Relaxed point defects in MgCa3Te4O16 (P2)

Each is one defect in a periodic cell, named by the atoms that it adds and removes. Nearby atoms may have rearranged, and its site needn't be the most stable one. Unless it was free, the lattice is the bulk crystal's, which may come from another functional.

One O vacancy (Ca12Mg4O63Te16), relaxed in r2SCAN:
95
Lattice="-10.1654 0 -0.0123 -15.1158 0 9.9693 0 12.5188 0" pbc="T T T"
Te -5.057 1.022 0.003
Mg -5.071 4.093 0
Te -7.613 7.077 -0.004
Te -2.566 7.144 -0.004
Te -9.911 1.11 0.053
O -3.939 2.347 0.654
O -8.738 8.371 0.669
O -3.681 8.449 0.658
O -8.711 5.586 0.871
O -3.625 5.64 0.882
O -3.984 12.07 0.899
O -9.015 11.811 0.959
O -11.102 0.589 1.621
O -6.09 0.649 1.613
O -6.571 6.741 1.606
O -11.668 6.809 1.582
O -6.474 4.01 1.699
O -11.507 4.106 1.654
O -11.319 10.355 1.897
O -6.187 10.412 1.852
Ca -12.585 2.141 2.455
Te -12.664 5.305 2.469
Te -7.597 5.262 2.479
Ca -10.125 8.383 2.509
Ca -5.045 8.399 2.489
Te -10.107 11.623 2.494
Te -5.033 11.69 2.51
Ca -7.439 2.127 2.747
O -8.741 4.01 3.235
O -13.785 4.052 3.24
O -14.089 10.395 3.194
O -9.061 10.331 3.309
O -14.108 0.637 3.363
O -9 0.598 3.377
O -8.612 6.742 3.37
O -13.686 6.775 3.376
O -11.554 5.605 4.082
O -6.488 5.577 4.089
O -16.249 12.135 4.097
O -11.135 12.089 4.124
O -11.124 2.349 4.311
O -16.576 8.371 4.302
O -11.483 8.364 4.348
O -16.166 2.389 4.373
Te -15.085 1.018 5.007
Te -10.026 1.007 4.977
Mg -15.1 4.101 5.003
Mg -10.07 4.073 4.991
Te -12.634 7.076 4.987
Te -7.552 7.078 4.968
Ca -17.681 10.384 4.994
Ca -12.582 10.376 4.959
O -13.96 2.338 5.645
O -13.769 8.373 5.645
O -8.677 8.371 5.646
O -8.9 2.319 5.658
O -14.07 12.027 5.832
O -18.805 5.589 5.852
O -13.706 5.578 5.881
O -8.958 12.055 5.887
O -11.055 0.632 6.596
O -16.121 0.676 6.605
O -16.682 6.78 6.572
O -11.593 6.77 6.604
O -16.519 4.085 6.732
O -11.426 4.072 6.701
O -11.18 10.409 6.828
O -16.285 10.466 6.886
Ca -12.523 2.154 7.429
Ca -20.228 8.401 7.449
Te -17.705 5.307 7.46
Te -12.585 5.279 7.49
Ca -15.147 8.411 7.47
Te -20.183 11.683 7.473
Te -15.066 11.713 7.517
Ca -17.581 2.164 7.584
O -13.975 10.357 8.137
O -19.061 10.39 8.155
O -13.925 0.577 8.291
O -13.719 4.044 8.297
O -18.813 4.069 8.274
O -19.119 0.628 8.378
O -18.718 6.797 8.351
O -13.622 6.759 8.373
O -21.648 5.592 9.084
O -16.591 5.676 9.057
O -21.233 12.073 9.088
O -16.057 12.213 9.133
O -21.303 2.335 9.311
O -21.576 8.354 9.304
O -16.528 8.417 9.294
O -15.995 2.476 9.363
Mg -15.26 4.348 9.831
Ca -22.686 10.359 9.933
Ca -17.562 10.46 9.948
